Relaxed point defects in Zn2VN3 (Cmc21)

Each is one defect in a periodic cell, named by the atoms that it adds and removes. Nearby atoms may have rearranged, and its site needn't be the most stable one. Unless it was free, the lattice is the bulk crystal's, which may come from another functional.

One interstitial Zn atom (N36V12Zn25, charge +2), loosely relaxed in r2SCAN:
73
Lattice="-9.4752 0 0 -4.7376 8.3326 0 0 0 -10.4506" pbc="T T T"
Zn -7.826 0.88 -10.405
Zn -6.273 3.681 -10.367
Zn -11.044 6.44 -10.403
Zn -7.892 6.476 -10.397
Zn -2.121 2.866 -9.429
N -4.77 0.814 -8.598
N -9.517 3.595 -8.636
N -4.745 6.35 -8.6
N -8.04 0.998 -8.399
N -1.502 1.071 -8.429
N -6.18 3.767 -8.367
N -10.934 6.571 -8.398
N -8.033 6.56 -8.394
N -3.266 3.754 -8.182
V -9.459 1.88 -7.853
V -9.48 7.425 -7.85
Zn -6.342 1.861 -7.775
V -4.737 4.647 -7.817
Zn -7.885 4.663 -7.808
Zn -12.65 7.418 -7.807
Zn -6.325 7.44 -7.828
Zn -3.314 1.735 -7.571
Zn -11.04 4.764 -7.644
N -9.459 1.969 -6.007
N -9.475 7.522 -5.987
N -4.749 4.754 -5.948
N -6.181 1.769 -5.764
N -8.037 4.563 -5.805
N -12.769 7.343 -5.802
N -6.204 7.359 -5.816
N -10.923 4.582 -5.679
N -3.282 1.775 -5.63
V -4.757 6.489 -5.277
Zn -7.892 0.904 -5.187
V -4.763 0.884 -5.197
Zn -1.534 0.906 -5.173
V -9.459 3.682 -5.239
Zn -6.338 3.685 -5.23
Zn -3.17 3.715 -5.155
Zn -11.072 6.518 -5.166
Zn -7.894 6.475 -5.199
N -9.416 3.57 -3.377
N -4.756 6.399 -3.414
N -4.768 0.801 -3.331
N -7.999 0.98 -3.168
N -1.4 0.98 -3.154
N -6.206 3.768 -3.22
N -8.043 6.556 -3.177
N -3.284 3.77 -3.076
N -10.936 6.578 -3.149
Zn -3.135 1.771 -2.677
Zn -10.947 4.666 -2.713
V -4.808 4.693 -2.715
V -9.422 1.858 -2.636
Zn -6.319 1.876 -2.562
Zn -7.872 4.661 -2.593
Zn -12.649 7.412 -2.564
V -9.476 7.421 -2.602
Zn -6.332 7.399 -2.605
Zn -3.205 3.774 -0.917
N -9.39 1.964 -0.755
N -4.848 4.775 -0.845
N -9.455 7.537 -0.729
N -10.878 4.516 -0.564
N -7.948 4.578 -0.577
N -12.753 7.306 -0.551
N -6.18 7.269 -0.585
N -6.133 1.786 -0.548
N -3.189 1.802 -0.518
Zn -1.455 0.781 -0.106
V -9.367 3.691 -0.069
V -4.704 0.919 -0.003
V -4.73 6.44 -0.014

One interstitial V atom (N36V13Zn24, charge +5), loosely relaxed in r2SCAN:
73
Lattice="-9.4752 0 0 -4.7376 8.3326 0 0 0 -10.4506" pbc="T T T"
Zn -7.815 0.857 -10.402
V -4.706 0.93 -10.395
Zn -6.282 3.714 -10.402
Zn -11.05 6.405 -10.405
Zn -7.887 6.525 -10.402
V -2.079 2.786 -9.387
N -4.845 0.803 -8.563
N -9.59 3.499 -8.646
N -4.749 6.318 -8.607
N -8.055 0.971 -8.406
N -1.562 1.216 -8.428
N -6.177 3.78 -8.392
N -10.947 6.539 -8.402
N -8.033 6.581 -8.409
N -3.169 3.658 -8.337
V -4.744 4.644 -7.877
V -9.505 7.407 -7.851
Zn -6.337 7.48 -7.888
V -9.427 1.864 -7.802
Zn -6.384 1.871 -7.762
Zn -7.841 4.727 -7.789
Zn -12.645 7.394 -7.807
Zn -10.937 4.763 -7.627
Zn -3.368 1.651 -7.5
N -4.751 4.728 -6.055
N -9.436 1.963 -5.973
N -9.488 7.517 -5.994
N -6.197 7.365 -5.872
N -6.186 1.771 -5.772
N -8.023 4.562 -5.823
N -12.771 7.337 -5.808
N -10.916 4.586 -5.68
N -3.279 1.774 -5.577
V -4.758 6.483 -5.328
Zn -7.876 0.887 -5.178
V -4.801 0.863 -5.198
Zn -1.498 0.878 -5.188
V -9.439 3.691 -5.243
Zn -6.329 3.681 -5.228
Zn -3.174 3.744 -5.225
Zn -11.074 6.528 -5.159
Zn -7.891 6.487 -5.218
N -4.747 6.383 -3.467
N -9.404 3.587 -3.381
N -4.814 0.794 -3.334
N -7.981 0.974 -3.171
N -6.213 3.774 -3.226
N -8.07 6.568 -3.194
N -1.399 0.964 -3.083
Zn -3.145 1.816 -3.133
N -3.285 3.774 -3.092
N -10.947 6.574 -3.125
Zn -10.978 4.659 -2.884
V -9.379 1.875 -2.665
V -4.829 4.705 -2.724
Zn -6.332 7.328 -2.674
Zn -7.875 4.683 -2.605
Zn -12.665 7.403 -2.569
V -9.491 7.425 -2.592
Zn -6.317 1.886 -2.542
Zn -3.21 3.763 -1.019
N -4.852 4.788 -0.862
N -9.32 1.976 -0.783
Zn -1.496 0.85 -0.691
N -9.457 7.589 -0.7
N -7.961 4.632 -0.581
N -12.742 7.295 -0.554
N -6.179 7.296 -0.6
N -6.099 1.8 -0.521
N -10.942 4.373 -0.352
N -3.1 1.93 -0.233
V -9.317 3.675 -0.077
V -4.737 6.457 -0.045

One interstitial V atom (N36V13Zn24, charge +4, atomic moments summing to 0.9 μB), loosely relaxed in r2SCAN:
73
Lattice="-9.4752 0 0 -4.7376 8.3326 0 0 0 -10.4506" pbc="T T T"
Zn -7.817 0.872 -10.406
V -4.697 0.93 -10.405
Zn -6.28 3.707 -10.405
Zn -11.042 6.418 -10.426
Zn -7.886 6.516 -10.405
V -2.032 2.83 -9.329
N -9.61 3.512 -8.688
N -4.831 0.792 -8.562
N -4.749 6.32 -8.608
N -8.055 0.977 -8.406
N -1.541 1.155 -8.441
N -6.182 3.776 -8.392
N -10.953 6.55 -8.42
N -8.044 6.557 -8.41
N -3.181 3.682 -8.31
V -4.752 4.646 -7.869
V -9.506 7.403 -7.852
Zn -6.347 7.481 -7.897
V -9.434 1.867 -7.81
Zn -6.375 1.863 -7.77
Zn -7.873 4.692 -7.802
Zn -12.648 7.401 -7.811
Zn -10.962 4.784 -7.626
Zn -3.342 1.638 -7.526
N -9.446 1.972 -5.974
N -4.749 4.732 -6.045
N -9.497 7.511 -5.991
N -6.197 7.365 -5.871
N -6.188 1.77 -5.776
N -8.026 4.557 -5.824
N -12.768 7.338 -5.809
N -10.918 4.586 -5.69
N -3.283 1.774 -5.597
V -4.758 6.487 -5.327
Zn -7.882 0.894 -5.181
V -4.794 0.867 -5.207
Zn -1.508 0.884 -5.188
V -9.449 3.693 -5.235
Zn -6.33 3.68 -5.234
Zn -3.164 3.737 -5.207
Zn -7.892 6.483 -5.23
Zn -11.08 6.513 -5.135
N -4.748 6.391 -3.467
N -9.411 3.587 -3.374
N -4.806 0.801 -3.342
N -7.985 0.979 -3.172
N -6.198 3.774 -3.233
N -8.059 6.571 -3.206
N -1.4 0.967 -3.106
Zn -3.143 1.822 -3.056
N -3.277 3.786 -3.103
N -10.938 6.57 -3.122
V -9.392 1.872 -2.661
Zn -10.955 4.661 -2.711
V -4.809 4.704 -2.728
Zn -6.33 7.347 -2.665
Zn -7.859 4.686 -2.625
Zn -12.659 7.406 -2.574
V -9.481 7.429 -2.598
Zn -6.317 1.887 -2.542
Zn -3.238 3.71 -0.972
N -4.841 4.785 -0.863
N -9.348 1.975 -0.777
N -9.446 7.577 -0.718
Zn -1.511 0.834 -0.551
N -7.941 4.628 -0.6
N -12.746 7.305 -0.558
N -6.174 7.281 -0.607
N -6.109 1.801 -0.526
N -10.916 4.43 -0.499
N -3.14 1.893 -0.263
V -9.329 3.701 -0.123
V -4.729 6.451 -0.045

N in place of one Zn atom (N37V12Zn23, charge +1), loosely relaxed in r2SCAN:
72
Lattice="-9.4752 0 0 -4.7376 8.3326 0 0 0 -10.4506" pbc="T T T"
V -4.776 0.811 -10.426
Zn -6.407 3.627 -10.419
Zn -3.192 3.73 -10.417
Zn -7.828 6.433 -10.42
Zn -10.993 6.478 -10.392
N -7.629 0.716 -10.28
N -7.888 0.914 -8.882
N -9.466 3.539 -8.656
N -4.681 0.763 -8.593
N -4.738 6.39 -8.639
N -1.427 1.017 -8.469
N -6.156 3.747 -8.429
N -3.28 3.773 -8.398
N -10.882 6.537 -8.378
N -7.985 6.516 -8.401
V -9.397 1.816 -8.053
Zn -6.278 1.83 -7.86
V -4.724 4.648 -7.877
Zn -3.137 1.873 -7.794
Zn -11.033 4.614 -7.817
Zn -7.868 4.604 -7.813
Zn -12.587 7.423 -7.833
V -9.425 7.383 -7.837
Zn -6.308 7.434 -7.808
N -9.4 1.923 -6.164
N -4.734 4.742 -6.008
N -9.455 7.507 -5.975
N -6.187 1.757 -5.851
N -3.285 1.762 -5.79
N -10.914 4.543 -5.816
N -8.001 4.536 -5.805
N -12.758 7.325 -5.838
N -6.162 7.331 -5.795
V -4.749 0.897 -5.252
V -9.463 3.64 -5.335
V -4.723 6.461 -5.25
Zn -7.891 0.903 -5.2
Zn -1.536 0.93 -5.248
Zn -6.3 3.655 -5.172
Zn -3.151 3.684 -5.193
Zn -11.055 6.447 -5.186
Zn -7.873 6.446 -5.203
N -9.508 3.601 -3.473
N -4.811 0.823 -3.373
N -4.709 6.394 -3.353
N -8.082 1.016 -3.198
N -1.511 1.013 -3.23
N -3.308 3.798 -3.165
N -10.946 6.578 -3.154
N -8.03 6.556 -3.186
N -6.182 3.75 -3.126
V -9.547 1.906 -2.683
Zn -3.217 1.873 -2.619
Zn -11.063 4.65 -2.597
Zn -7.92 4.63 -2.627
V -4.739 4.678 -2.612
V -9.47 7.428 -2.647
Zn -6.32 7.441 -2.61
Zn -6.422 1.834 -2.513
Zn -12.612 7.514 -2.517
N -9.678 2.098 -0.885
N -9.416 7.492 -0.761
N -4.727 4.864 -0.733
N -3.468 1.823 -0.589
N -8.035 4.55 -0.616
N -10.985 4.623 -0.567
N -6.141 7.401 -0.552
N -6.511 1.478 -0.377
N -12.599 7.73 -0.34
V -9.524 3.702 -0.096
Zn -1.644 0.997 -0.034
V -4.676 6.599 -0.011

N in place of one Zn atom (N37V12Zn23, charge +3), loosely relaxed in r2SCAN:
72
Lattice="-9.4752 0 0 -4.7376 8.3326 0 0 0 -10.4506" pbc="T T T"
V -4.75 0.844 -10.431
Zn -3.177 3.747 -10.403
Zn -6.359 3.75 -10.4
Zn -10.858 6.434 -10.38
Zn -7.835 6.439 -10.413
V -4.718 6.592 -10.43
N -7.493 0.61 -10.177
N -7.844 0.873 -8.861
N -4.648 0.777 -8.617
N -9.464 3.536 -8.648
N -4.777 6.403 -8.638
N -1.431 1.027 -8.465
N -6.159 3.757 -8.426
N -3.279 3.789 -8.393
N -10.89 6.546 -8.406
N -7.99 6.525 -8.398
V -9.423 1.83 -8.029
Zn -6.239 1.86 -7.853
V -4.726 4.647 -7.86
Zn -3.132 1.895 -7.78
Zn -11.032 4.623 -7.807
Zn -7.871 4.615 -7.796
Zn -12.598 7.345 -7.809
V -9.426 7.394 -7.841
Zn -6.328 7.448 -7.776
N -9.422 1.92 -6.196
N -4.735 4.741 -6.007
N -9.454 7.508 -5.991
N -6.185 1.763 -5.854
N -3.28 1.769 -5.789
N -10.908 4.547 -5.811
N -8.01 4.538 -5.793
N -12.758 7.319 -5.836
N -6.164 7.332 -5.779
V -4.74 0.9 -5.263
V -9.467 3.65 -5.323
Zn -7.889 0.898 -5.234
Zn -1.544 0.925 -5.232
Zn -6.305 3.667 -5.177
Zn -3.147 3.69 -5.186
Zn -11.047 6.45 -5.187
Zn -7.878 6.45 -5.197
V -4.727 6.459 -5.245
N -9.505 3.594 -3.462
N -4.794 0.827 -3.383
N -4.713 6.398 -3.347
N -8.083 1.017 -3.221
N -1.502 1.019 -3.214
N -3.31 3.81 -3.158
N -10.925 6.573 -3.154
N -8.025 6.559 -3.178
N -6.181 3.765 -3.119
Zn -6.404 1.843 -2.663
V -9.538 1.906 -2.676
V -9.456 7.436 -2.652
Zn -3.208 1.886 -2.633
Zn -11.058 4.65 -2.605
Zn -7.924 4.633 -2.626
V -4.736 4.685 -2.609
Zn -6.318 7.443 -2.62
Zn -12.594 7.5 -2.638
N -9.627 2.069 -0.853
N -9.395 7.53 -0.756
N -4.714 4.884 -0.714
N -3.448 1.836 -0.592
N -10.968 4.613 -0.576
N -8.025 4.55 -0.606
N -6.142 7.399 -0.544
N -6.555 1.413 -0.325
N -12.645 7.832 -0.34
V -9.508 3.691 -0.09
Zn -1.634 1.009 -0.026

N in place of one Zn atom (N37V12Zn23, charge -1), loosely relaxed in r2SCAN:
72
Lattice="-9.4752 0 0 -4.7376 8.3326 0 0 0 -10.4506" pbc="T T T"
V -4.732 0.751 -10.429
Zn -1.538 0.906 -10.411
Zn -3.162 3.654 -10.445
Zn -6.37 3.879 -10.401
Zn -11.065 6.466 -10.403
Zn -7.871 6.465 -10.411
N -4.721 0.801 -8.556
N -9.484 3.587 -8.635
N -4.721 6.339 -8.605
N -1.45 0.96 -8.396
N -6.185 3.755 -8.43
N -3.281 3.764 -8.409
N -8.019 6.533 -8.396
N -10.915 6.562 -8.4
N -8.052 1.012 -8.167
V -9.489 1.873 -7.851
V -4.72 4.636 -7.878
Zn -12.633 7.427 -7.858
Zn -6.32 1.859 -7.799
Zn -3.127 1.857 -7.819
Zn -11.046 4.639 -7.824
Zn -7.913 4.611 -7.824
V -9.458 7.412 -7.848
Zn -6.295 7.397 -7.821
N -4.728 4.738 -6.018
N -9.477 7.523 -5.985
N -9.527 2.003 -5.947
N -6.19 1.794 -5.754
N -3.304 1.78 -5.792
N -10.954 4.576 -5.806
N -8.041 4.56 -5.819
N -12.772 7.325 -5.798
N -6.19 7.343 -5.798
V -9.506 3.704 -5.256
V -4.745 6.461 -5.27
Zn -7.952 0.919 -5.243
V -4.744 0.911 -5.249
Zn -1.6 0.914 -5.182
Zn -6.331 3.733 -5.243
Zn -3.161 3.688 -5.19
Zn -11.069 6.473 -5.205
Zn -7.892 6.463 -5.227
N -4.745 0.83 -3.367
N -9.509 3.614 -3.398
N -4.746 6.377 -3.409
N -8.044 1.001 -3.199
N -1.481 1.007 -3.183
N -6.201 3.829 -3.224
N -3.297 3.775 -3.179
N -10.927 6.568 -3.196
N -8.021 6.556 -3.216
Zn -6.364 1.914 -2.863
V -4.734 4.665 -2.653
V -9.465 7.418 -2.678
V -9.507 1.887 -2.647
Zn -11.067 4.661 -2.566
Zn -7.925 4.65 -2.599
Zn -6.319 7.43 -2.586
Zn -12.639 7.465 -2.583
Zn -3.159 1.874 -2.513
N -9.581 2.037 -0.85
N -4.762 4.688 -0.799
N -9.451 7.452 -0.815
N -6.125 1.915 -0.682
N -12.78 7.139 -0.65
N -10.951 4.567 -0.56
N -8.059 4.575 -0.609
N -6.188 7.334 -0.591
N -3.305 1.747 -0.524
N -6.711 1.059 -0.03
V -9.502 3.67 -0.049
V -4.733 6.443 -0.044

N in place of one Zn atom (N37V12Zn23, charge -3), loosely relaxed in r2SCAN:
72
Lattice="-9.4752 0 0 -4.7376 8.3326 0 0 0 -10.4506" pbc="T T T"
V -4.848 0.793 -10.395
Zn -1.588 0.922 -10.429
N -6.614 1.062 -10.428
Zn -6.353 3.829 -10.433
Zn -11.057 6.512 -10.44
Zn -7.872 6.483 -10.418
N -9.476 3.578 -8.634
N -4.71 6.332 -8.597
N -4.641 0.743 -8.491
N -1.441 0.95 -8.395
N -6.173 3.735 -8.428
N -3.271 3.764 -8.405
N -7.991 6.5 -8.39
N -10.899 6.561 -8.425
N -8.083 0.977 -8.118
Zn -6.313 1.797 -7.93
V -4.72 4.628 -7.884
Zn -12.612 7.396 -7.861
V -9.492 1.864 -7.83
Zn -3.106 1.86 -7.819
Zn -11.035 4.646 -7.845
Zn -7.892 4.588 -7.831
V -9.432 7.391 -7.823
Zn -6.288 7.387 -7.832
N -4.732 4.733 -6.015
N -9.468 7.499 -5.956
N -9.54 2.004 -5.92
N -6.197 1.772 -5.813
N -3.302 1.786 -5.794
N -8.037 4.541 -5.817
N -10.957 4.578 -5.816
N -12.767 7.316 -5.8
N -6.192 7.341 -5.802
V -4.755 0.909 -5.268
Zn -6.325 3.684 -5.25
V -4.746 6.456 -5.27
Zn -7.935 0.918 -5.247
Zn -1.619 0.907 -5.178
V -9.513 3.704 -5.249
Zn -3.162 3.688 -5.192
Zn -7.884 6.443 -5.206
Zn -11.069 6.468 -5.181
N -4.761 0.822 -3.403
N -9.524 3.641 -3.395
N -4.741 6.399 -3.416
N -8.053 1.02 -3.218
N -1.495 1.018 -3.189
N -6.208 3.839 -3.249
N -3.309 3.774 -3.187
N -8.014 6.55 -3.211
N -10.941 6.57 -3.183
V -9.515 1.901 -2.658
Zn -6.365 1.909 -2.7
V -4.749 4.671 -2.661
V -9.464 7.432 -2.665
Zn -7.917 4.655 -2.592
Zn -6.324 7.443 -2.582
Zn -12.635 7.496 -2.572
Zn -3.193 1.863 -2.491
Zn -11.101 4.671 -2.547
N -9.593 2.046 -0.866
N -6.108 2.056 -0.752
N -4.767 4.726 -0.817
N -9.427 7.466 -0.826
N -8.068 4.589 -0.596
N -12.796 7.148 -0.65
N -6.188 7.347 -0.592
N -3.304 1.759 -0.531
N -10.958 4.584 -0.544
V -9.505 3.672 -0.053
Zn -3.181 3.639 -0.014
V -4.737 6.447 -0.048

N in place of one Zn atom (N37V12Zn23, charge +2, atomic moments summing to 0.8 μB), loosely relaxed in r2SCAN:
72
Lattice="-9.4752 0 0 -4.7376 8.3326 0 0 0 -10.4506" pbc="T T T"
V -4.763 0.83 -10.429
Zn -6.384 3.689 -10.407
Zn -3.183 3.741 -10.41
Zn -7.832 6.439 -10.415
Zn -10.948 6.47 -10.395
V -4.695 6.602 -10.445
N -7.526 0.652 -10.216
N -7.857 0.891 -8.866
N -9.461 3.543 -8.651
N -4.662 0.774 -8.607
N -4.756 6.4 -8.64
N -1.426 1.028 -8.471
N -6.155 3.756 -8.426
N -3.276 3.784 -8.394
N -10.876 6.541 -8.393
N -7.982 6.524 -8.397
V -9.407 1.829 -8.049
Zn -6.254 1.849 -7.856
V -4.722 4.651 -7.868
Zn -3.132 1.887 -7.785
Zn -11.029 4.622 -7.811
Zn -7.865 4.615 -7.8
Zn -12.585 7.382 -7.823
V -9.422 7.39 -7.838
Zn -6.315 7.446 -7.791
N -9.405 1.922 -6.189
N -4.731 4.743 -6.007
N -9.451 7.509 -5.981
N -6.184 1.76 -5.854
N -3.279 1.766 -5.787
N -10.906 4.545 -5.812
N -8.001 4.538 -5.795
N -12.754 7.322 -5.839
N -6.157 7.333 -5.787
V -4.743 0.9 -5.255
V -9.46 3.645 -5.329
Zn -7.888 0.901 -5.219
Zn -1.535 0.929 -5.24
Zn -6.297 3.658 -5.168
Zn -3.145 3.688 -5.187
Zn -11.049 6.45 -5.185
Zn -7.871 6.451 -5.198
V -4.72 6.462 -5.246
N -9.503 3.599 -3.467
N -4.806 0.826 -3.375
N -4.706 6.398 -3.347
N -8.083 1.017 -3.215
N -1.505 1.019 -3.22
N -3.307 3.806 -3.159
N -10.933 6.578 -3.152
N -8.025 6.559 -3.181
N -6.178 3.753 -3.117
V -9.539 1.906 -2.68
Zn -6.419 1.833 -2.561
Zn -3.213 1.879 -2.627
Zn -7.917 4.633 -2.626
Zn -11.057 4.651 -2.6
V -4.736 4.683 -2.607
V -9.461 7.434 -2.648
Zn -6.317 7.444 -2.614
Zn -12.599 7.511 -2.564
N -9.639 2.079 -0.864
N -9.404 7.514 -0.757
N -4.72 4.879 -0.719
N -3.458 1.832 -0.59
N -10.972 4.621 -0.568
N -8.03 4.555 -0.61
N -6.141 7.402 -0.547
N -6.536 1.461 -0.364
N -12.604 7.767 -0.343
V -9.512 3.699 -0.093
Zn -1.639 1.005 -0.036

N in place of one Zn atom (N37V12Zn23, charge -2, atomic moments summing to 0.8 μB), loosely relaxed in r2SCAN:
72
Lattice="-9.4752 0 0 -4.7376 8.3326 0 0 0 -10.4506" pbc="T T T"
V -4.783 0.78 -10.429
Zn -1.567 0.907 -10.419
N -6.656 1.04 -10.444
Zn -6.36 3.815 -10.426
Zn -11.062 6.491 -10.419
Zn -7.872 6.465 -10.417
N -9.481 3.586 -8.632
N -4.721 6.333 -8.6
N -4.691 0.782 -8.535
N -1.45 0.956 -8.392
N -6.182 3.753 -8.427
N -3.278 3.766 -8.411
N -8.012 6.521 -8.394
N -10.912 6.565 -8.409
N -8.078 0.996 -8.126
Zn -6.324 1.834 -7.865
V -4.721 4.632 -7.878
Zn -12.629 7.414 -7.862
V -9.497 1.873 -7.835
Zn -3.123 1.861 -7.821
Zn -11.044 4.644 -7.836
Zn -7.903 4.602 -7.827
V -9.449 7.409 -7.842
Zn -6.294 7.393 -7.826
N -4.732 4.734 -6.013
N -9.469 7.512 -5.978
N -9.534 2.007 -5.926
N -6.192 1.782 -5.789
N -3.302 1.786 -5.797
N -8.039 4.549 -5.817
N -10.956 4.58 -5.812
N -12.77 7.326 -5.798
N -6.192 7.343 -5.8
V -4.749 0.912 -5.262
V -9.512 3.705 -5.251
V -4.744 6.46 -5.273
Zn -7.938 0.924 -5.237
Zn -1.611 0.911 -5.182
Zn -6.329 3.701 -5.242
Zn -3.161 3.69 -5.191
Zn -11.07 6.473 -5.196
Zn -7.887 6.451 -5.216
N -4.745 0.825 -3.394
N -9.516 3.632 -3.395
N -4.742 6.389 -3.417
N -8.04 1.018 -3.203
N -1.482 1.01 -3.188
N -6.201 3.831 -3.236
N -3.302 3.777 -3.183
N -10.931 6.572 -3.192
N -8.018 6.555 -3.214
V -9.508 1.896 -2.652
Zn -6.352 1.911 -2.731
V -4.741 4.671 -2.656
V -9.464 7.427 -2.676
Zn -11.086 4.669 -2.555
Zn -7.917 4.653 -2.596
Zn -6.318 7.436 -2.583
Zn -12.634 7.488 -2.576
Zn -3.17 1.87 -2.508
N -9.598 2.043 -0.859
N -4.772 4.703 -0.81
N -9.439 7.461 -0.821
N -6.089 1.984 -0.726
N -12.79 7.123 -0.655
N -10.953 4.577 -0.55
N -8.061 4.573 -0.601
N -6.19 7.335 -0.592
N -3.296 1.754 -0.533
V -9.505 3.667 -0.05
Zn -3.174 3.647 -0.01
V -4.737 6.438 -0.047

N in place of one V atom (N37V11Zn24, charge -2), loosely relaxed in r2SCAN:
72
Lattice="-9.4752 0 0 -4.7376 8.3326 0 0 0 -10.4506" pbc="T T T"
V -4.754 0.919 -10.443
Zn -6.352 3.712 -10.417
Zn -3.133 3.707 -10.414
Zn -11.063 6.483 -10.401
Zn -7.906 6.478 -10.404
N -9.484 3.861 -8.824
N -4.762 0.852 -8.587
N -4.751 6.287 -8.644
N -8.322 0.951 -8.418
N -1.173 0.95 -8.425
N -6.216 3.741 -8.401
N -3.275 3.73 -8.398
N -10.946 6.612 -8.392
N -8.025 6.604 -8.393
N -9.485 1.509 -8.046
V -4.742 4.581 -7.878
V -9.481 7.468 -7.86
Zn -6.539 1.849 -7.826
Zn -2.946 1.852 -7.821
Zn -11.002 4.604 -7.814
Zn -7.971 4.599 -7.813
Zn -12.694 7.361 -7.828
Zn -6.279 7.364 -7.832
N -4.741 4.726 -6.018
N -9.478 7.52 -5.993
N -3.287 1.744 -5.831
N -6.203 1.75 -5.828
N -10.968 4.544 -5.807
N -8 4.538 -5.807
N -12.778 7.333 -5.807
N -6.193 7.337 -5.807
N -9.476 2.013 -5.537
V -4.75 0.903 -5.275
V -4.754 6.447 -5.282
Zn -7.905 0.906 -5.178
Zn -1.583 0.91 -5.176
V -9.488 3.688 -5.182
Zn -6.336 3.661 -5.232
Zn -3.155 3.662 -5.231
Zn -11.067 6.435 -5.227
Zn -7.903 6.431 -5.226
N -4.748 0.848 -3.396
N -4.753 6.365 -3.417
N -9.493 3.662 -3.266
N -6.186 3.775 -3.207
N -3.305 3.766 -3.203
N -10.928 6.6 -3.205
N -8.039 6.595 -3.205
N -8.003 0.988 -3.132
N -1.485 0.993 -3.133
V -9.478 1.898 -2.687
V -4.74 4.643 -2.667
V -9.478 7.46 -2.652
Zn -6.322 1.878 -2.562
Zn -3.164 1.876 -2.556
Zn -11.085 4.687 -2.591
Zn -7.884 4.682 -2.594
Zn -12.642 7.419 -2.589
Zn -6.323 7.421 -2.588
N -9.48 2.004 -0.799
N -4.739 4.717 -0.801
N -9.478 7.553 -0.776
N -11.003 4.638 -0.621
N -7.963 4.629 -0.626
N -12.785 7.319 -0.578
N -6.187 7.323 -0.575
N -6.217 1.78 -0.524
N -3.278 1.77 -0.522
V -9.486 3.804 -0.087
V -4.751 6.426 -0.06
Zn -7.981 0.924 -0.033
Zn -1.512 0.925 -0.041

N in place of one V atom (N37V11Zn24, charge +1, atomic moments summing to 0.8 μB), loosely relaxed in r2SCAN:
72
Lattice="-9.4752 0 0 -4.7376 8.3326 0 0 0 -10.4506" pbc="T T T"
Zn -7.967 0.948 -10.358
Zn -1.541 0.947 -10.361
Zn -6.314 3.68 -10.424
Zn -3.167 3.68 -10.424
Zn -11.064 6.463 -10.422
Zn -7.897 6.455 -10.42
N -4.762 0.826 -8.586
N -4.749 6.374 -8.629
N -9.482 3.284 -8.515
N -6.187 3.781 -8.407
N -3.287 3.777 -8.402
N -10.954 6.576 -8.389
N -8.013 6.555 -8.386
N -8.284 1.147 -8.331
N -1.22 1.148 -8.343
N -9.484 1.859 -7.9
V -4.739 4.655 -7.871
V -9.481 7.434 -7.865
Zn -6.414 1.894 -7.792
Zn -3.082 1.892 -7.785
Zn -11.033 4.609 -7.82
Zn -7.928 4.601 -7.822
Zn -12.694 7.482 -7.814
Zn -6.283 7.482 -7.817
N -9.487 1.98 -6.349
N -4.741 4.745 -6.004
N -9.48 7.527 -5.994
N -6.203 1.792 -5.793
N -3.305 1.791 -5.796
N -10.927 4.576 -5.811
N -8.039 4.561 -5.816
N -12.778 7.337 -5.803
N -6.197 7.34 -5.802
V -9.49 3.659 -5.368
Zn -7.956 0.942 -5.311
V -4.756 0.907 -5.256
Zn -1.554 0.942 -5.31
V -4.753 6.465 -5.261
Zn -6.329 3.697 -5.178
Zn -3.163 3.701 -5.176
Zn -11.068 6.476 -5.185
Zn -7.901 6.465 -5.191
N -9.486 3.558 -3.486
N -4.752 0.8 -3.389
N -4.747 6.361 -3.391
N -8.043 0.994 -3.264
N -1.45 0.999 -3.27
N -6.195 3.769 -3.162
N -3.282 3.766 -3.157
N -10.93 6.54 -3.163
N -8.033 6.528 -3.164
V -9.48 1.866 -2.718
Zn -6.341 1.844 -2.582
Zn -3.151 1.844 -2.582
Zn -11.032 4.619 -2.562
Zn -7.922 4.613 -2.568
V -4.737 4.647 -2.642
Zn -12.638 7.43 -2.593
V -9.476 7.416 -2.635
Zn -6.326 7.429 -2.597
N -9.485 1.968 -0.831
N -4.737 4.756 -0.772
N -9.475 7.517 -0.759
N -12.767 7.372 -0.558
N -6.2 7.375 -0.558
N -6.217 1.76 -0.545
N -3.287 1.757 -0.547
N -10.907 4.532 -0.506
N -8.049 4.519 -0.52
V -4.756 0.895 -0.009
V -9.482 3.595 -0.002
V -4.748 6.48 -0.044

N in place of one V atom (N37V11Zn24, charge -1, atomic moments summing to 0.8 μB), loosely relaxed in r2SCAN:
72
Lattice="-9.4752 0 0 -4.7376 8.3326 0 0 0 -10.4506" pbc="T T T"
V -4.752 0.926 -10.449
Zn -6.349 3.73 -10.419
Zn -3.135 3.726 -10.42
Zn -11.057 6.479 -10.4
Zn -7.909 6.478 -10.409
N -9.492 3.805 -8.794
N -4.759 0.846 -8.584
N -4.756 6.323 -8.618
N -8.319 0.939 -8.414
N -1.184 0.939 -8.424
N -3.284 3.742 -8.403
N -6.215 3.753 -8.401
N -10.948 6.606 -8.389
N -8.039 6.589 -8.397
N -9.489 1.361 -8.162
V -4.746 4.599 -7.875
V -9.486 7.455 -7.853
Zn -6.45 1.87 -7.814
Zn -3.047 1.862 -7.813
Zn -11.009 4.592 -7.809
Zn -7.982 4.587 -7.81
Zn -12.678 7.303 -7.772
Zn -6.317 7.301 -7.786
N -4.739 4.736 -6.02
N -9.475 7.522 -5.989
N -3.282 1.744 -5.828
N -6.203 1.752 -5.827
N -10.97 4.557 -5.809
N -7.994 4.551 -5.809
N -12.775 7.342 -5.778
N -6.19 7.347 -5.788
N -9.475 2.023 -5.67
V -4.748 0.903 -5.268
V -4.752 6.453 -5.261
Zn -7.919 0.933 -5.176
Zn -1.563 0.934 -5.174
V -9.485 3.689 -5.224
Zn -6.332 3.67 -5.226
Zn -3.151 3.67 -5.222
Zn -11.057 6.44 -5.2
Zn -7.899 6.436 -5.202
N -4.749 0.842 -3.398
N -4.753 6.372 -3.4
N -9.488 3.628 -3.309
N -6.183 3.785 -3.201
N -3.303 3.779 -3.196
N -10.924 6.59 -3.184
N -8.039 6.585 -3.185
N -8.007 0.991 -3.133
N -1.481 0.998 -3.134
V -9.478 1.893 -2.668
V -4.739 4.651 -2.656
Zn -6.318 1.885 -2.58
Zn -3.169 1.885 -2.579
Zn -11.063 4.667 -2.589
Zn -7.898 4.663 -2.592
Zn -12.636 7.418 -2.588
Zn -6.326 7.422 -2.588
V -9.477 7.456 -2.643
N -9.476 2 -0.789
N -4.74 4.748 -0.784
N -9.479 7.562 -0.765
N -10.988 4.632 -0.613
N -7.976 4.623 -0.618
N -12.778 7.335 -0.557
N -6.19 7.345 -0.554
N -6.202 1.802 -0.532
N -3.291 1.794 -0.534
Zn -7.942 0.939 -0.125
Zn -1.545 0.948 -0.133
V -9.485 3.795 -0.063
V -4.751 6.451 -0.041
